Relaxed surfaces of CaOCl (P-3m1)

Miller indices refer to the conventional cell with roughly a = 3.9 Å, c = 9.1 Å. A slab's termination, or an adsorbate's site, needn't be the most stable one. Unless it was free, the lattice is the bulk crystal's, which may come from another functional.

A (0001) slab (4 Ca, 4 Cl and 4 O atoms), relaxed in r2SCAN+rVV10:
12
Lattice="3.7992 0 0 -1.8996 3.2902 0 0 0 31.1554" pbc="T T F"
Cl 0 2.193 7.505
Ca 1.9 1.097 9.059
O 0 0 10.038
O 0 0 11.534
Ca 0 2.193 12.512
Cl 1.9 1.097 14.064
Cl 0 2.193 17.091
Ca 1.9 1.097 18.643
O 0 0 19.621
O 0 0 21.118
Ca 0 2.193 22.097
Cl 1.9 1.097 23.65
